Relaxed structures from a DFT study of interstitial O in amorphous InGaZnO4 of low density (5.53 g/cm³)

They can include metastable forms and reference structures, such as a clean host or a free molecule. Learned potentials proposed many of the starting structures, and made any amorphous part.

A periodic cell (Ga24In24O97Zn24), relaxed in r2SCAN:
169
Lattice="13.2654 0 0 0 13.2654 0 0 0 13.2654" pbc="T T T"
In 7.643 1.785 0.096
O 11.363 3.015 0.224
O 2.848 5.658 0.186
Ga 2.824 1.694 0.324
Zn 10.415 9.52 0.657
Zn 13.11 2.201 0.756
O 6.744 8.696 0.824
O 5.552 4.216 0.913
O 3.677 8.597 1.011
O 8.75 10.75 1.02
O 6.306 0.461 1.086
O 4.195 11.968 1.239
O 1.933 0.394 1.345
O 8.008 5.726 1.275
Zn 10.002 5.96 1.272
In 10.057 12.424 1.297
In 5.12 10 1.406
Ga 2.344 11.832 1.36
Zn 3.741 4.667 1.611
O 3.195 2.828 1.707
O 12.148 12.537 1.749
Ga 7.589 7.432 1.809
O 9.443 7.828 1.766
O 8.172 2.785 1.879
Zn 10.227 3.054 1.88
Ga 7.1 4.282 1.887
O 11.266 9.812 2.353
Ga 5.428 13.015 2.525
O 10.236 1.256 2.585
O 10.758 4.763 2.59
O 0.16 2.16 2.682
Zn 3.351 7.756 2.664
O 1.43 10.994 2.687
Zn 8.079 10.723 2.855
O 4.006 5.959 3.002
Zn 12.715 10.908 2.981
O 6.17 11.201 2.97
In 2.302 1.591 3.11
Ga 10.225 8.621 3.25
O 9.195 12.254 3.329
In 12.083 0.705 3.369
O 6.626 7.367 3.391
O 3.917 9.875 3.496
O 3.935 0.318 3.58
O 6.678 4.53 3.709
In 8.477 0.964 3.801
O 6.463 0.535 4.011
Ga 5.52 6.008 4.004
O 11.284 7.386 4.114
O 2.138 8.023 4.101
O 8.774 9.38 4.068
Ga 2.01 9.921 4.123
Ga 11.039 5.546 4.19
Zn 0.019 3.192 4.522
Ga 5.246 10.59 4.529
O 12.202 12.289 4.528
O 0.069 9.765 4.587
O 1.889 2.755 4.708
O 8.995 2.718 4.929
Zn 7.437 8.296 4.894
Zn 10.243 11.813 4.941
Ga 8.039 4.29 4.953
O 9.352 5.632 4.996
Ga 4.961 0.425 5.14
O 11.94 1.913 5.153
O 12.475 4.855 5.154
O 5.966 9.366 5.65
O 4.844 6.285 5.684
In 2.869 7.014 5.713
In 12.137 8.479 5.68
O 2.083 11.041 5.66
O 4.921 11.944 5.783
O 9.43 0.19 5.852
Ga 10.354 1.857 5.982
O 10.918 10.352 5.962
In 13.242 11.333 6.068
O 4.503 1.816 6.205
In 2.981 3.335 6.349
O 2.03 5.197 6.337
O 0.346 7.276 6.529
O 7.222 4.515 6.551
Ga 0.212 5.467 6.598
O 7.705 7.397 6.611
Ga 9.279 6.491 6.683
O 10.638 7.7 7.079
O 2.924 8.588 7.141
In 3.569 10.832 7.08
Zn 5.885 5.715 7.28
O 1.509 2.44 7.534
Zn 8.546 0.392 7.606
O 7.182 1.807 7.557
In 6.465 8.857 7.617
O 12.951 9.845 7.63
Ga 5.48 2.393 7.706
O 4.575 4.05 7.721
O 9.817 5.084 7.723
In 10.088 9.61 7.685
O 10 2.095 7.785
Zn 1.016 8.508 7.85
O 12.994 12.476 7.891
In 8.396 3.521 7.998
O 8.12 10.05 7.952
O 2.764 12.355 8.236
O 12.992 4.852 8.291
In 1.198 0.569 8.358
O 5.603 7.186 8.613
O 4.837 9.951 8.583
Ga 0.736 3.439 8.929
Ga 12.632 11.022 9.048
In 3.598 8.11 9.107
O 4.845 1.603 9.229
In 11.066 5.474 9.295
O 10.834 10.633 9.332
O 7.941 12.874 9.251
O 3.01 6.092 9.434
O 13.041 1.94 9.532
Zn 11.062 2.122 9.464
O 7.19 4.181 9.461
Zn 4.026 4.417 9.529
Zn 7.963 10.893 9.608
O 1.494 8.531 9.674
Zn 6.278 0.495 9.757
O 2.198 3.455 10.041
Ga 3.199 12.379 10.024
O 2.095 0.555 10.335
O 11.672 7.258 10.27
O 10.866 3.794 10.47
O 9.192 6.181 10.482
Zn 6.226 7.412 10.537
O 4.996 12.369 10.522
O 10.234 0.848 10.637
O 6.998 9.274 10.619
Zn 3.63 2.022 10.651
O 2.476 6.252 10.793
In 5.09 10.233 10.803
O 2.993 10.702 10.755
O 0.009 11.039 10.764
Ga 7.957 4.898 10.926
In 0.408 7.119 10.873
O 4.423 8.231 11.092
Ga 8.737 13.213 11.138
Zn 10.526 10.539 11.204
Zn 0.631 1.478 11.252
O 8.693 11.366 11.334
O 4.31 3.909 11.395
O 0.122 5.153 11.541
Ga 1.435 10.068 11.47
O 7.043 0.649 11.632
Ga 10.274 7.192 11.578
O 6.537 5.945 11.656
In 2.06 4.449 11.954
O 9.751 8.854 12.15
Zn 11.683 4.464 12.182
Zn 10.852 1.534 12.322
O 7.498 3.588 12.261
O 1.249 8.428 12.314
O 3.99 1.122 12.358
Ga 5.772 4.409 12.374
O 12.688 0.798 12.566
In 3.162 7.522 12.623
In 7.771 9.855 12.61
O 5.829 10.815 12.734
In 5.375 12.868 12.664
O 1.403 2.596 12.753
O 10.88 6.098 12.888
O 11.124 11.149 12.903
In 12.915 12.085 13.024
O 9.314 0.503 13.107
O 1.506 11.248 13.056

A periodic cell (Ga24In24O97Zn24), relaxed in HSE06:
169
Lattice="13.2654 0 0 0 13.2654 0 0 0 13.2654" pbc="T T T"
In 7.637 1.783 0.096
O 11.373 3.015 0.237
O 2.857 5.662 0.168
Ga 2.822 1.693 0.324
Zn 10.42 9.527 0.649
Zn 13.118 2.209 0.757
O 6.755 8.731 0.838
O 5.552 4.234 0.905
O 3.694 8.584 0.999
O 8.758 10.762 1.014
O 6.286 0.473 1.08
O 4.187 11.958 1.245
O 7.997 5.753 1.256
Zn 9.996 5.974 1.278
In 10.043 12.43 1.304
O 1.944 0.399 1.359
In 5.11 10.004 1.402
Ga 2.339 11.839 1.373
Zn 3.742 4.673 1.6
O 3.187 2.831 1.7
O 8.177 2.817 1.833
Ga 7.589 7.45 1.806
O 9.44 7.838 1.769
O 12.117 12.546 1.757
Zn 10.219 3.055 1.886
Ga 7.105 4.301 1.864
O 11.283 9.796 2.344
Ga 5.434 13.017 2.523
O 10.219 1.264 2.624
O 10.744 4.774 2.597
O 0.16 2.132 2.69
Zn 3.343 7.745 2.65
O 1.431 10.989 2.693
Zn 8.078 10.726 2.85
O 4.014 5.958 3
Zn 12.716 10.899 2.992
O 6.163 11.205 2.964
In 2.315 1.605 3.107
Ga 10.232 8.624 3.244
O 9.202 12.251 3.334
In 12.068 0.703 3.379
O 6.631 7.368 3.386
O 3.919 9.874 3.491
O 3.95 0.342 3.571
O 6.701 4.545 3.693
In 8.488 0.935 3.853
O 6.474 0.528 4.013
Ga 5.53 6.009 3.99
O 11.278 7.395 4.127
O 2.151 8.02 4.105
O 8.781 9.38 4.054
Ga 2.012 9.913 4.125
Ga 11.051 5.555 4.19
Zn 0.021 3.179 4.514
Ga 5.24 10.594 4.519
O 12.217 12.29 4.534
O 0.07 9.76 4.601
O 1.898 2.748 4.707
O 8.985 2.713 4.94
Ga 8.049 4.295 4.945
Zn 7.439 8.307 4.887
O 9.376 5.616 5.018
Zn 10.258 11.816 4.951
Ga 4.966 0.429 5.134
O 12.487 4.851 5.139
O 11.934 1.909 5.157
O 5.978 9.391 5.647
O 4.844 6.287 5.664
In 2.879 7.002 5.704
In 12.128 8.485 5.69
O 2.09 11.022 5.666
O 4.904 11.947 5.769
O 9.434 0.197 5.857
Ga 10.353 1.867 5.986
O 10.914 10.35 5.974
In 13.256 11.326 6.064
O 4.503 1.813 6.202
In 2.976 3.326 6.347
O 2.034 5.194 6.324
O 7.236 4.537 6.54
O 0.317 7.263 6.525
Ga 0.215 5.46 6.587
O 7.71 7.41 6.603
Ga 9.278 6.498 6.689
O 10.621 7.722 7.074
O 2.935 8.564 7.13
In 3.573 10.838 7.079
Zn 5.874 5.718 7.261
O 7.179 1.829 7.535
O 1.527 2.415 7.533
Zn 8.535 0.419 7.615
In 6.457 8.859 7.602
O 12.973 9.846 7.613
Ga 5.473 2.386 7.706
O 4.567 4.038 7.713
In 10.071 9.617 7.681
O 9.993 2.113 7.784
O 9.807 5.107 7.751
Zn 1.023 8.494 7.826
O 13.02 12.461 7.884
In 8.392 3.537 7.979
O 8.111 10.028 7.974
O 2.771 12.347 8.238
O 12.993 4.826 8.27
In 1.205 0.554 8.357
O 5.604 7.202 8.6
O 4.822 9.949 8.577
Ga 0.733 3.415 8.91
Ga 12.64 11.005 9.035
In 3.595 8.113 9.097
O 4.85 1.604 9.231
In 11.069 5.457 9.308
O 10.848 10.611 9.32
O 7.934 12.88 9.255
O 13.049 1.916 9.514
Zn 11.064 2.117 9.467
O 7.21 4.152 9.461
Zn 4.002 4.403 9.522
O 3.048 6.105 9.479
O 1.499 8.489 9.647
Zn 7.938 10.9 9.613
Zn 6.27 0.491 9.779
O 2.178 3.458 10.038
Ga 3.201 12.372 10.022
O 2.099 0.547 10.323
O 11.679 7.228 10.279
O 10.94 3.79 10.479
O 9.203 6.145 10.515
Zn 6.206 7.422 10.533
O 4.99 12.356 10.528
O 6.976 9.292 10.643
O 10.214 0.868 10.651
Zn 3.627 2.012 10.657
O 0.01 11.024 10.75
O 2.483 6.244 10.789
In 5.071 10.229 10.817
O 2.983 10.711 10.777
Ga 7.938 4.89 10.926
In 0.417 7.126 10.87
O 4.405 8.237 11.086
Ga 8.734 13.212 11.141
Zn 0.635 1.472 11.245
Zn 10.526 10.529 11.198
O 8.699 11.368 11.331
O 4.293 3.887 11.395
Ga 1.426 10.096 11.503
O 7.044 0.634 11.649
O 0.145 5.194 11.594
O 6.509 5.929 11.626
Ga 10.278 7.184 11.583
In 2.058 4.452 11.952
O 9.746 8.85 12.142
Zn 11.703 4.484 12.208
Zn 10.853 1.532 12.338
O 7.471 3.575 12.252
O 1.259 8.438 12.297
O 3.975 1.096 12.364
Ga 5.755 4.401 12.364
O 12.695 0.794 12.564
In 3.154 7.523 12.614
In 7.768 9.875 12.612
O 1.411 2.595 12.746
O 5.82 10.824 12.736
In 5.37 12.866 12.669
O 10.889 6.114 12.903
O 11.129 11.151 12.896
O 9.311 0.509 13.125
O 1.473 11.261 13.08
In 12.893 12.098 13.053

A periodic cell (Ga24In24O97Zn24, charge -1, net moment 1 μB), relaxed in r2SCAN:
169
Lattice="13.2654 0 0 0 13.2654 0 0 0 13.2654" pbc="T T T"
In 7.489 1.877 0.127
O 11.303 3.073 0.196
Ga 2.804 1.787 0.392
Zn 10.389 9.642 0.619
Zn 13.136 2.441 0.779
O 6.69 8.714 0.829
O 5.768 3.79 0.971
O 3.542 8.6 0.996
O 8.71 10.805 1.027
O 6.251 0.441 1.065
Zn 9.97 5.979 1.183
O 7.951 5.732 1.27
O 4.156 11.981 1.255
In 10.032 12.501 1.332
O 1.924 0.488 1.437
In 5.03 9.995 1.381
Ga 2.316 11.939 1.442
Zn 4.018 4.589 1.592
O 9.418 7.838 1.73
O 3.273 2.859 1.814
Ga 7.57 7.456 1.798
O 12.158 12.566 1.758
Zn 10.235 3.042 1.887
O 8.223 2.709 1.998
Ga 7.206 4.239 1.988
O 11.295 9.826 2.29
O 10.686 4.801 2.54
Ga 5.418 13.017 2.529
O 10.297 1.249 2.602
O 0.153 2.256 2.72
Zn 3.4 7.763 2.692
O 1.434 11.023 2.731
O 4.137 5.984 2.881
Zn 8.065 10.772 2.878
Zn 12.71 10.943 2.99
O 6.145 11.2 2.959
In 2.32 1.669 3.201
Ga 10.238 8.644 3.181
In 12.146 0.724 3.39
O 6.686 7.41 3.416
O 9.211 12.277 3.372
O 3.924 9.834 3.462
O 3.912 0.3 3.574
In 8.477 1.005 3.781
O 6.726 4.571 3.766
O 6.454 0.54 4.014
Ga 5.561 6.063 4.004
Ga 11.052 5.582 4.127
O 11.298 7.422 4.053
O 2.159 8.006 4.114
O 8.853 9.443 4.075
Ga 2.004 9.895 4.125
Ga 5.226 10.579 4.523
Zn 0.01 3.206 4.578
O 0.062 9.777 4.584
O 12.257 12.298 4.559
O 1.843 2.678 4.882
O 9.025 2.717 4.949
Zn 7.511 8.361 4.902
Ga 8.11 4.307 4.978
O 12.522 4.926 5.034
O 9.406 5.654 5.008
Zn 10.303 11.838 4.996
Ga 4.929 0.395 5.132
O 11.94 1.91 5.195
O 4.815 6.357 5.642
O 5.995 9.37 5.622
In 12.139 8.47 5.652
O 2.118 10.889 5.725
In 2.823 7.08 5.803
O 4.884 11.924 5.769
O 9.438 0.174 5.89
Ga 10.357 1.837 6.024
O 11.049 10.404 6.092
In 0.019 11.295 6.139
O 4.417 1.777 6.18
O 2.033 5.23 6.357
Ga 0.201 5.499 6.547
O 0.385 7.321 6.467
In 2.907 3.343 6.551
O 7.302 4.586 6.562
O 7.708 7.428 6.601
Ga 9.272 6.501 6.705
O 10.646 7.725 7.048
Zn 5.884 5.734 7.154
In 3.569 10.838 7.187
O 2.996 8.454 7.408
O 7.192 1.841 7.485
Zn 8.509 0.392 7.621
Ga 5.464 2.316 7.607
In 6.424 8.866 7.614
O 4.7 4.028 7.678
In 10.1 9.604 7.745
O 9.945 2.091 7.812
O 1.398 2.625 7.764
O 9.768 5.127 7.785
O 13.2 9.877 7.845
O 12.922 12.531 7.884
In 8.386 3.544 8.029
Zn 1.017 8.361 8.036
O 8.134 10.005 7.994
O 12.764 4.805 8.068
O 2.668 12.465 8.154
In 1.008 0.724 8.432
O 5.024 10.166 8.525
O 5.639 7.121 8.606
Ga 12.634 11.121 9.105
O 4.821 1.587 9.166
Ga 0.448 3.657 9.206
In 3.569 7.366 9.193
In 11.07 5.501 9.34
O 7.86 12.89 9.256
O 1.502 7.155 9.406
O 10.853 10.66 9.357
O 7.12 4.188 9.501
O 12.807 2.027 9.612
Zn 10.862 2.15 9.566
Zn 5.193 4.394 9.631
Zn 7.834 10.918 9.601
Zn 6.179 0.44 9.782
Ga 3.084 12.411 9.936
O 3.641 5.45 10.062
O 1.921 3.242 10.323
O 11.644 7.388 10.303
O 1.962 0.537 10.356
O 10.063 3.835 10.434
O 9.12 6.338 10.413
Zn 3.527 1.974 10.53
O 2.826 10.669 10.521
O 4.848 12.367 10.545
Zn 6.278 7.43 10.6
O 6.905 9.296 10.64
O 10.203 0.762 10.709
O 12.755 4.79 10.659
In 4.921 10.168 10.698
O 13.232 11.242 10.835
Ga 8.191 4.78 10.935
O 4.306 8.146 11.037
In 0.253 6.876 11.065
Zn 10.451 10.646 11.209
Ga 8.642 13.247 11.217
Zn 0.707 1.814 11.309
O 4.673 3.589 11.343
O 8.592 11.394 11.338
Ga 10.206 7.297 11.527
O 6.941 0.671 11.646
O 6.67 5.908 11.58
Ga 1.392 10.31 11.59
In 2.628 4.501 11.808
Zn 11.36 4.366 12.016
O 1.245 8.582 11.992
O 9.698 8.943 12.168
O 7.606 3.66 12.334
O 3.872 1.151 12.354
Zn 10.83 1.483 12.391
O 1.492 6.049 12.49
O 12.748 0.997 12.596
Ga 5.795 4.623 12.555
In 3.046 7.469 12.639
In 7.672 9.914 12.617
O 5.675 10.785 12.68
In 5.256 12.869 12.655
O 10.842 6.099 12.778
O 1.48 2.864 12.927
O 11.073 11.311 12.887
In 12.874 12.27 12.989
O 4.08 5.541 13.098
O 1.484 11.417 13.111
O 9.213 0.573 13.16

A periodic cell (Ga24In24O97Zn24, charge -1, net moment 1 μB), relaxed in HSE06:
169
Lattice="13.2654 0 0 0 13.2654 0 0 0 13.2654" pbc="T T T"
In 7.508 1.859 0.141
O 11.325 3.065 0.206
Ga 2.8 1.733 0.375
Zn 10.392 9.644 0.612
Zn 13.147 2.412 0.77
O 6.699 8.734 0.837
O 5.751 3.848 1.025
O 3.551 8.593 0.983
O 8.714 10.812 1.014
O 6.231 0.45 1.054
Zn 9.98 5.994 1.201
O 7.964 5.746 1.28
O 4.152 11.952 1.271
In 10.023 12.497 1.338
In 5.025 9.988 1.374
Ga 2.314 11.927 1.449
O 1.922 0.473 1.462
Zn 4.004 4.61 1.61
O 9.415 7.851 1.726
O 3.224 2.87 1.756
Ga 7.571 7.464 1.797
O 12.126 12.569 1.763
Zn 10.24 3.046 1.893
O 8.222 2.717 1.99
Ga 7.219 4.253 1.991
O 11.31 9.812 2.281
Ga 5.42 13.01 2.52
O 10.289 1.26 2.632
O 10.683 4.808 2.557
O 0.155 2.231 2.716
Zn 3.382 7.766 2.683
O 1.433 11.01 2.736
O 4.115 5.987 2.92
Zn 8.063 10.779 2.866
Zn 12.712 10.937 2.995
O 6.139 11.198 2.951
In 2.333 1.688 3.181
Ga 10.242 8.648 3.17
In 12.134 0.724 3.393
O 6.683 7.409 3.41
O 9.202 12.29 3.363
O 3.923 9.818 3.466
O 3.929 0.335 3.556
In 8.482 1.009 3.804
O 6.746 4.591 3.776
O 6.465 0.532 4.009
Ga 5.564 6.067 4.01
Ga 11.057 5.585 4.14
O 11.28 7.426 4.062
O 2.145 8.011 4.111
O 8.856 9.446 4.05
Ga 1.997 9.896 4.136
Ga 5.225 10.572 4.51
Zn 0.017 3.198 4.565
O 0.053 9.781 4.604
O 12.259 12.304 4.556
O 1.871 2.705 4.849
Zn 7.52 8.367 4.889
O 9.014 2.728 4.96
Ga 8.108 4.323 5.003
O 12.526 4.916 5.031
Zn 10.302 11.854 4.993
Ga 4.935 0.391 5.114
O 9.43 5.638 5.05
O 11.938 1.911 5.189
O 4.811 6.358 5.643
In 12.117 8.482 5.649
O 6.019 9.395 5.614
O 2.109 10.917 5.718
O 4.87 11.92 5.746
In 2.819 7.057 5.767
O 9.443 0.194 5.882
Ga 10.358 1.854 6.019
O 11.03 10.415 6.09
In 0.012 11.303 6.134
O 4.395 1.732 6.198
O 2.024 5.232 6.356
O 0.341 7.311 6.445
In 2.893 3.34 6.543
Ga 0.19 5.495 6.545
O 7.302 4.619 6.586
O 7.748 7.474 6.597
Ga 9.282 6.52 6.725
O 10.64 7.761 7.051
Zn 5.815 5.696 7.193
In 3.561 10.863 7.168
O 2.967 8.465 7.33
O 7.2 1.862 7.422
Zn 8.506 0.42 7.615
Ga 5.475 2.319 7.563
In 6.429 8.873 7.591
O 1.388 2.612 7.736
O 4.667 4.008 7.657
In 10.081 9.627 7.733
O 9.953 2.115 7.808
O 9.755 5.161 7.832
O 13.203 9.904 7.822
O 12.949 12.542 7.881
In 8.395 3.558 8.021
Zn 0.985 8.357 7.985
O 8.122 10.016 8.007
O 12.77 4.804 8.072
O 2.691 12.463 8.176
In 1.031 0.728 8.408
O 4.962 10.106 8.515
O 5.631 7.16 8.58
In 3.562 7.491 9.124
Ga 12.639 11.126 9.094
O 4.925 1.756 9.234
Ga 0.471 3.674 9.21
O 10.864 10.651 9.346
O 7.867 12.915 9.256
In 11.076 5.473 9.369
O 1.516 7.212 9.381
O 7.16 4.089 9.534
O 12.845 2.04 9.626
Zn 10.879 2.155 9.572
Zn 7.824 10.94 9.601
Zn 5.217 4.09 9.71
Zn 6.201 0.485 9.809
O 3.759 5.525 9.993
Ga 3.101 12.424 9.959
O 2.017 3.382 10.235
O 1.994 0.587 10.31
O 11.633 7.35 10.314
O 10.109 3.826 10.463
O 9.091 6.306 10.49
O 4.887 12.371 10.496
Zn 3.548 1.97 10.606
Zn 6.269 7.403 10.571
O 2.854 10.712 10.604
O 10.204 0.772 10.716
O 12.773 4.796 10.658
O 6.888 9.288 10.655
In 4.925 10.162 10.693
O 13.25 11.242 10.816
Ga 8.157 4.758 10.969
In 0.276 6.876 11.013
O 4.279 8.134 11.009
Zn 10.45 10.623 11.201
Ga 8.657 13.241 11.217
Zn 0.699 1.78 11.287
O 8.594 11.391 11.331
O 4.593 3.505 11.504
O 6.582 5.843 11.533
Ga 10.211 7.276 11.549
Ga 1.384 10.312 11.606
O 6.963 0.655 11.67
In 2.648 4.463 11.874
Zn 11.385 4.382 12.038
O 1.24 8.581 11.984
O 9.695 8.932 12.161
O 3.777 0.957 12.359
Zn 10.836 1.478 12.402
O 7.588 3.649 12.378
O 1.508 6.045 12.431
O 12.749 0.966 12.597
Ga 5.742 4.575 12.569
In 3.028 7.479 12.63
In 7.674 9.912 12.612
In 5.277 12.844 12.649
O 5.673 10.78 12.671
O 10.869 6.109 12.807
O 1.486 2.804 12.859
O 11.075 11.302 12.877
In 12.856 12.254 13.014
O 4.056 5.581 13.112
O 1.444 11.394 13.142
O 9.225 0.566 13.174

A periodic cell (Ga24In24O97Zn24, charge -2), relaxed in r2SCAN:
169
Lattice="13.2654 0 0 0 13.2654 0 0 0 13.2654" pbc="T T T"
In 7.468 1.878 0.138
O 11.305 3.078 0.202
Ga 2.79 1.782 0.383
Zn 10.389 9.651 0.609
Zn 13.151 2.455 0.764
O 6.697 8.71 0.851
O 5.789 3.757 0.98
O 3.544 8.585 1.01
O 8.71 10.806 1.014
O 6.256 0.421 1.075
Zn 9.972 5.971 1.191
O 7.963 5.72 1.309
O 4.151 11.962 1.276
In 10.028 12.507 1.324
In 5.025 9.981 1.392
Ga 2.308 11.946 1.435
O 1.905 0.489 1.46
Zn 4.027 4.583 1.562
O 9.42 7.833 1.729
O 12.152 12.568 1.748
O 3.285 2.85 1.803
Ga 7.572 7.446 1.814
Zn 10.237 3.044 1.886
O 8.223 2.695 2.025
Ga 7.203 4.227 2.009
O 11.299 9.825 2.277
O 10.7 4.8 2.547
Ga 5.41 13.007 2.536
O 10.301 1.253 2.604
O 0.149 2.274 2.717
Zn 3.396 7.736 2.695
O 1.431 11.016 2.72
O 4.136 5.959 2.891
Zn 8.06 10.776 2.861
Zn 12.71 10.948 2.977
O 6.143 11.192 2.965
In 2.326 1.678 3.198
Ga 10.243 8.647 3.173
In 12.153 0.735 3.377
O 6.686 7.396 3.431
O 9.197 12.29 3.359
O 3.922 9.826 3.473
O 3.908 0.296 3.578
In 8.468 1.024 3.771
O 6.718 4.561 3.789
O 6.451 0.535 4.019
Ga 5.553 6.055 4.023
Ga 11.058 5.588 4.132
O 11.3 7.43 4.054
O 2.151 8.004 4.108
O 8.852 9.449 4.051
Ga 2.002 9.896 4.12
Ga 5.226 10.571 4.529
O 12.247 12.308 4.547
Zn 0.013 3.211 4.583
O 0.055 9.787 4.577
O 1.852 2.695 4.873
Zn 7.523 8.367 4.899
O 9.016 2.729 4.959
Ga 8.106 4.323 4.999
O 12.526 4.932 5.04
O 9.414 5.66 5.012
Zn 10.286 11.849 4.984
Ga 4.925 0.384 5.136
O 11.933 1.918 5.189
O 6 9.362 5.618
O 4.807 6.358 5.658
In 12.137 8.486 5.656
O 2.113 10.904 5.713
In 2.814 7.094 5.809
O 4.881 11.914 5.772
O 9.432 0.183 5.886
Ga 10.352 1.842 6.023
O 11.016 10.407 6.066
In 0.016 11.319 6.123
O 4.4 1.748 6.191
O 2.036 5.237 6.359
O 0.395 7.332 6.447
In 2.906 3.344 6.559
O 7.322 4.659 6.587
Ga 0.207 5.512 6.552
O 7.783 7.502 6.609
Ga 9.287 6.501 6.717
O 10.673 7.725 7.065
Zn 5.814 5.692 7.207
In 3.558 10.827 7.191
O 2.987 8.487 7.396
O 7.189 1.859 7.455
Zn 8.501 0.408 7.623
Ga 5.449 2.29 7.622
In 6.43 8.871 7.615
O 1.368 2.624 7.734
O 4.691 3.996 7.664
In 10.076 9.605 7.726
O 9.94 2.093 7.813
O 9.791 5.122 7.786
O 13.156 9.901 7.797
O 12.915 12.548 7.878
In 8.382 3.555 8.034
Zn 0.991 8.406 8.02
O 8.123 10.049 7.984
O 12.776 4.819 8.074
O 2.657 12.446 8.164
In 1.016 0.731 8.441
O 5.035 10.186 8.518
O 5.647 7.148 8.586
Ga 12.618 11.13 9.089
O 4.803 1.536 9.161
Ga 0.457 3.66 9.207
In 3.525 7.354 9.183
O 10.839 10.662 9.343
O 7.862 12.902 9.261
In 11.082 5.507 9.351
O 1.445 7.268 9.416
O 7.133 4.156 9.525
O 12.808 2.034 9.614
Zn 10.866 2.153 9.569
Zn 7.82 10.921 9.608
Zn 5.197 4.377 9.695
Zn 6.174 0.421 9.795
Ga 3.084 12.413 9.949
O 3.709 5.52 10.014
O 1.939 3.237 10.295
O 11.646 7.396 10.324
O 1.954 0.533 10.352
O 10.08 3.828 10.44
O 9.137 6.325 10.416
O 2.82 10.669 10.532
O 4.856 12.343 10.546
Zn 3.593 1.962 10.609
Zn 6.221 7.385 10.587
O 6.903 9.274 10.64
O 10.198 0.761 10.709
O 12.754 4.797 10.66
In 4.919 10.156 10.687
O 13.221 11.217 10.821
Ga 8.198 4.775 10.947
O 4.299 8.158 11.034
In 0.267 6.883 11.073
Zn 10.443 10.645 11.197
Ga 8.637 13.25 11.225
Zn 0.735 1.836 11.311
O 8.582 11.394 11.341
O 4.684 3.479 11.441
Ga 10.209 7.293 11.535
O 6.687 5.89 11.598
Ga 1.385 10.294 11.594
O 6.932 0.66 11.659
In 2.757 4.546 11.685
Zn 11.371 4.367 12.017
O 1.234 8.583 12.059
O 9.695 8.942 12.167
O 3.779 0.99 12.377
Zn 10.826 1.495 12.387
O 7.654 3.655 12.36
O 1.544 6.02 12.442
Ga 5.793 4.566 12.537
O 12.741 1.003 12.58
In 3.064 7.462 12.638
In 7.664 9.892 12.61
O 5.671 10.761 12.691
In 5.256 12.837 12.669
O 10.843 6.097 12.789
O 1.481 2.862 12.916
O 11.069 11.316 12.873
In 12.869 12.279 12.969
O 4.133 5.567 13.109
O 1.472 11.422 13.106
O 9.208 0.582 13.162
